Relaxed surfaces of GaAl7Sb8 (P3m1)

Miller indices refer to the conventional cell with roughly a = 8.7 Å, c = 7.2 Å. A slab's termination, or an adsorbate's site, needn't be the most stable one. Unless it was free, the lattice is the bulk crystal's, which may come from another functional.

A (10-10) slab (14 Al, 2 Ga and 16 Sb atoms), relaxed in r2SCAN with the first 16 atoms held:
32
Lattice="7.1705 0 0 0 8.7029 0 0 0 26.8506" pbc="T T F"
Al 0.001 2.174 10.911
Sb 2.681 2.176 10.91
Al 0.001 6.529 10.911
Sb 2.681 6.527 10.91
Al 3.586 0 12.166
Sb 6.266 0 12.166
Al 3.583 4.351 12.169
Sb 6.267 4.351 12.174
Al 0.001 0 14.677
Sb 2.681 0 14.679
Ga 0.002 4.351 14.679
Sb 2.673 4.351 14.679
Al 3.583 2.178 15.934
Sb 6.267 2.182 15.931
Al 3.583 6.525 15.934
Sb 6.267 6.521 15.931
Sb 2.82 0 6.911
Sb 2.842 4.351 6.893
Al 0.414 4.351 7.74
Ga 0.408 0 7.751
Al 3.465 2.179 8.338
Al 3.465 6.524 8.338
Sb 6.215 2.171 8.379
Sb 6.215 6.531 8.379
Sb 2.626 2.179 18.468
Al 7.048 2.184 18.504
Sb 2.626 6.524 18.468
Al 7.048 6.518 18.504
Al 3.994 0 19.087
Al 4.001 4.351 19.096
Sb 6.421 0 19.928
Sb 6.423 4.351 19.954

A (11-20) slab (21 Al, 3 Ga and 24 Sb atoms), relaxed in r2SCAN:
48
Lattice="7.1705 0 0 0 15.0738 0 0 0 27.3341" pbc="T T F"
Sb 6.282 8.638 6.976
Sb 2.696 11.446 6.951
Al 3.845 9.235 7.736
Al 0.267 10.86 7.731
Sb 2.757 0.137 9.049
Sb 6.345 4.902 9.058
Sb 2.56 7.53 9.312
Ga 6.995 7.479 9.284
Al 3.418 12.624 9.258
Sb 6.155 12.569 9.307
Al 3.907 5.317 9.829
Al 0.33 14.784 9.827
Al 3.503 1.161 11.394
Al 7.087 3.859 11.398
Sb 6.207 1.303 11.49
Sb 2.618 3.714 11.481
Al 3.505 8.803 11.509
Sb 6.195 8.78 11.488
Sb 2.612 11.325 11.479
Al 7.095 11.299 11.513
Sb 2.632 0.025 13.667
Ga 7.126 0.035 13.667
Al 3.532 4.987 13.667
Sb 6.219 5 13.667
Sb 2.605 7.508 13.667
Al 7.088 7.525 13.667
Al 3.497 12.572 13.667
Sb 6.188 12.6 13.667
Sb 6.207 1.303 15.844
Al 3.505 8.803 15.825
Sb 6.195 8.78 15.846
Al 7.095 11.299 15.821
Al 3.503 1.161 15.94
Sb 2.618 3.714 15.853
Al 7.087 3.859 15.936
Sb 2.612 11.325 15.855
Al 3.907 5.317 17.505
Al 0.33 14.784 17.507
Sb 2.56 7.53 18.022
Sb 6.155 12.569 18.027
Ga 6.995 7.479 18.051
Al 3.418 12.624 18.076
Sb 2.757 0.137 18.285
Sb 6.345 4.902 18.276
Al 3.845 9.235 19.598
Al 0.267 10.86 19.603
Sb 6.282 8.638 20.358
Sb 2.696 11.446 20.383

A (10-10) slab (14 Al, 2 Ga and 16 Sb atoms), relaxed in r2SCAN with the first 16 atoms held:
32
Lattice="7.1705 0 0 0 8.7029 0 0 0 26.8402" pbc="T T F"
Al 0.001 0 10.907
Sb 2.681 0 10.908
Ga 0.002 4.351 10.908
Sb 2.673 4.351 10.908
Al 3.583 2.178 12.163
Sb 6.267 2.182 12.161
Al 3.583 6.525 12.163
Sb 6.267 6.521 12.161
Al 0.001 2.177 14.678
Sb 2.681 2.176 14.677
Al 0.001 6.526 14.678
Sb 2.681 6.527 14.677
Al 3.583 0 15.936
Sb 6.267 0 15.94
Al 3.586 4.351 15.933
Sb 6.266 4.351 15.933
Sb 2.824 2.177 6.895
Sb 2.824 6.526 6.895
Al 0.402 2.178 7.747
Al 0.402 6.525 7.747
Al 3.453 0 8.329
Al 3.452 4.351 8.333
Sb 6.205 0 8.375
Sb 6.203 4.351 8.392
Sb 2.613 0 18.464
Ga 7.03 0 18.505
Sb 2.62 4.351 18.466
Al 7.039 4.351 18.507
Al 3.986 2.173 19.092
Al 3.986 6.53 19.092
Sb 6.417 2.166 19.943
Sb 6.417 6.537 19.943

A (21-30) slab (28 Al, 4 Ga and 32 Sb atoms), relaxed in r2SCAN with the first 24 atoms held:
64
Lattice="7.1705 0 0 0 23.0256 0 0 0 24.7338" pbc="T T F"
Al 3.583 1.643 10.463
Sb 6.267 1.64 10.46
Al 3.586 13.158 10.465
Sb 6.266 13.158 10.465
Ga 0.002 8.223 11.415
Sb 2.673 8.223 11.415
Al 0.001 19.737 11.416
Sb 2.681 19.736 11.415
Al 3.583 5.759 11.889
Sb 6.267 5.764 11.888
Al 3.583 17.268 11.892
Sb 6.267 17.267 11.896
Al 0.001 0.821 12.839
Sb 2.681 0.822 12.839
Al 0.001 12.336 12.837
Sb 2.681 12.335 12.839
Al 3.583 9.866 13.312
Sb 6.267 9.863 13.308
Al 3.586 21.381 13.314
Sb 6.266 21.381 13.314
Al 0.001 4.935 14.265
Sb 2.681 4.934 14.264
Ga 0.002 16.447 14.263
Sb 2.673 16.447 14.263
Sb 2.762 7.555 6.94
Sb 2.775 19.07 6.932
Sb 6.334 4.768 7.427
Sb 6.338 16.29 7.441
Al 0.33 7.086 7.782
Al 0.344 18.607 7.778
Al 3.897 5.497 8.087
Al 3.898 17.014 8.092
Sb 2.83 0.135 8.362
Sb 2.846 11.654 8.355
Sb 6.219 9.046 9.026
Al 3.48 9.132 9.005
Al 3.487 20.642 9.003
Sb 6.226 20.567 9.017
Al 0.408 11.309 9.116
Ga 0.402 22.825 9.11
Al 7.133 4.15 9.909
Al 7.137 15.662 9.921
Sb 2.67 4.113 9.985
Sb 2.671 15.625 9.987
Sb 6.257 2.466 14.737
Sb 6.257 13.989 14.736
Al 3.553 2.429 14.813
Al 3.548 13.947 14.815
Al 4 6.779 15.613
Al 3.987 18.292 15.615
Sb 2.639 9.041 15.716
Al 7.072 8.953 15.719
Al 7.062 20.465 15.719
Sb 2.628 20.552 15.714
Sb 6.437 6.436 16.378
Sb 6.434 17.939 16.368
Ga 0.307 1.093 16.637
Al 0.319 12.611 16.635
Al 3.919 11.015 16.941
Al 3.915 22.514 16.943
Sb 2.736 1.803 17.289
Sb 2.755 13.333 17.3
Sb 6.355 10.546 17.771
Sb 6.357 22.061 17.777

A (20-23) slab (42 Al, 6 Ga and 48 Sb atoms), relaxed in r2SCAN with the first 32 atoms held:
96
Lattice="8.7029 0 0 4.3514 26.7752 0 0 0 24.9569" pbc="T T F"
Al 4.351 7.883 11.18
Al 8.703 7.879 11.179
Al 6.529 21.27 11.177
Al 10.876 21.27 11.177
Sb 2.182 12.504 11.423
Sb 6.521 12.504 11.423
Sb 4.351 25.888 11.425
Sb 8.703 25.882 11.429
Al 2.174 0.658 11.517
Al 6.529 0.658 11.517
Ga 4.351 14.047 11.518
Al 8.703 14.048 11.516
Sb 4.351 5.277 11.762
Sb 8.703 5.272 11.755
Sb 6.527 18.664 11.762
Sb 10.879 18.664 11.762
Al 2.174 4.7 13.195
Al 6.529 4.7 13.195
Al 4.351 18.084 13.197
Al 8.703 18.088 13.198
Sb 4.351 9.318 13.443
Sb 8.703 9.313 13.448
Sb 6.533 22.709 13.442
Sb 10.872 22.709 13.442
Al 2.177 10.863 13.536
Al 6.526 10.863 13.536
Al 4.351 24.253 13.534
Ga 8.703 24.252 13.536
Sb 2.176 2.094 13.78
Sb 6.527 2.094 13.78
Sb 4.351 15.477 13.773
Sb 8.703 15.482 13.78
Sb 4.355 5.334 7.161
Sb 8.698 5.331 7.15
Sb 6.533 18.738 7.155
Sb 10.873 18.718 7.176
Sb 4.395 11.368 7.463
Sb 8.661 11.373 7.464
Sb 6.487 24.757 7.459
Sb 10.92 24.758 7.464
Al 3.057 0.324 7.971
Al 5.649 0.327 7.976
Al 2.179 6.554 8.015
Al 6.523 6.562 8.033
Al 3.472 13.711 7.965
Al 9.589 13.714 7.965
Ga 8.708 19.947 8.022
Al 4.347 19.943 8.051
Al 2.176 11.116 8.992
Al 6.527 11.183 9.047
Al 8.702 24.498 8.99
Al 4.354 24.574 9.044
Sb 2.172 2.344 9.434
Sb 6.53 2.35 9.438
Al 4.347 3.91 9.449
Ga 8.706 3.897 9.402
Sb 4.36 15.723 9.437
Sb 8.7 15.727 9.432
Al 6.53 17.284 9.402
Al 10.881 17.284 9.458
Sb 2.176 8.521 9.792
Sb 6.527 8.541 9.788
Sb 4.352 21.933 9.789
Sb 8.703 21.907 9.795
Al 4.351 1.571 15.316
Al 8.704 1.72 15.291
Al 10.883 14.962 15.308
Al 6.524 15.105 15.279
Sb 6.537 6.155 15.385
Sb 4.354 19.552 15.381
Sb 2.172 6.292 15.478
Sb 8.704 19.684 15.481
Al 4.437 7.762 15.637
Ga 8.626 7.759 15.636
Al 6.449 21.16 15.644
Al 10.959 21.159 15.64
Sb 6.531 12.459 15.718
Sb 4.351 25.847 15.716
Sb 2.177 12.224 15.891
Sb 8.702 25.607 15.877
Al 4.487 11.113 16.655
Al 8.572 11.124 16.67
Al 6.394 24.511 16.668
Al 11.011 24.509 16.664
Al 6.53 4.02 16.919
Al 2.177 4.089 16.928
Al 8.706 17.482 16.926
Ga 4.348 17.464 16.963
Sb 4.339 2.784 17.712
Sb 8.719 2.805 17.741
Sb 6.526 16.206 17.726
Sb 10.881 16.181 17.708
Sb 7.999 8.939 17.987
Sb 5.069 8.954 18
Sb 5.816 22.35 18.01
Sb 11.589 22.348 18.007
